Relaxed crystal structures

YbCl2 (P42/mnm), relaxed in HSE06:
{"group": "P4_2/mnm", "cell": {"a": 6.509, "c": 4.233}, "sites": [["Yb", "2a", 0, 0, 0], ["Cl", "4f", 0.3035, 0.3035, 0]]}

BaI2 (P42/mnm), relaxed in HSE06:
{"group": "P4_2/mnm", "cell": {"a": 8.04, "c": 5.302}, "sites": [["Ba", "2a", 0, 0, 0], ["I", "4f", 0.3047, 0.3047, 0]]}

BaI2 (Pnnm), relaxed in HSE06:
{"group": "Pnnm", "cell": {"a": 7.861, "b": 7.999, "c": 5.293}, "sites": [["Ba", "2a", 0, 0, 0], ["I", "4g", 0.2623, 0.3485, 0]]}

SrI2 (P42/mnm), relaxed in HSE06:
{"group": "P4_2/mnm", "cell": {"a": 7.728, "c": 4.973}, "sites": [["Sr", "2a", 0, 0, 0], ["I", "4f", 0.3028, 0.3028, 0]]}

BaO2 (P42/mnm), relaxed in r2SCAN:
{"group": "P4_2/mnm", "cell": {"a": 4.536, "c": 5.257}, "sites": [["Ba", "2a", 0, 0, 0], ["O", "4f", 0.3864, 0.3864, 0]]}

BaC2 (P42/mnm), relaxed in r2SCAN:
{"group": "P4_2/mnm", "cell": {"a": 4.948, "c": 6.067}, "sites": [["Ba", "2a", 0, 0, 0], ["C", "4f", 0.4105, 0.4105, 0]]}

HgF2 (P42/mnm), relaxed in HSE06:
{"group": "P4_2/mnm", "cell": {"a": 5.051, "c": 4.145}, "sites": [["Hg", "2a", 0, 0, 0], ["F", "4f", 0.2853, 0.2853, 0]]}

CaF2 (P42/mnm), relaxed in HSE06:
{"group": "P4_2/mnm", "cell": {"a": 5.196, "c": 3.564}, "sites": [["Ca", "2a", 0, 0, 0], ["F", "4f", 0.3071, 0.3071, 0]]}

CaH2 (P42/mnm), relaxed in HSE06:
{"group": "P4_2/mnm", "cell": {"a": 5.092, "c": 3.646}, "sites": [["Ca", "2a", 0, 0, 0], ["H", "4f", 0.3117, 0.3117, 0]]}

PbF2 (P42/mnm), relaxed in HSE06:
{"group": "P4_2/mnm", "cell": {"a": 5.633, "c": 3.931}, "sites": [["Pb", "2a", 0, 0, 0], ["F", "4f", 0.3083, 0.3083, 0]]}

BaI2 (Fm-3m), relaxed in HSE06:
{"group": "Fm-3m", "cell": {"a": 8.315}, "sites": [["Ba", "4a", 0, 0, 0], ["I", "8c", 0.25, 0.25, 0.25]]}

BaI2 (Pnma), relaxed in HSE06:
{"group": "Pnma", "cell": {"a": 8.937, "b": 5.407, "c": 10.776}, "sites": [["Ba", "4c", 0.2433, 0.25, 0.1106], ["I", "4c", 0.1418, 0.25, 0.4249], ["I", "4c", 0.0191, 0.25, 0.8358]]}
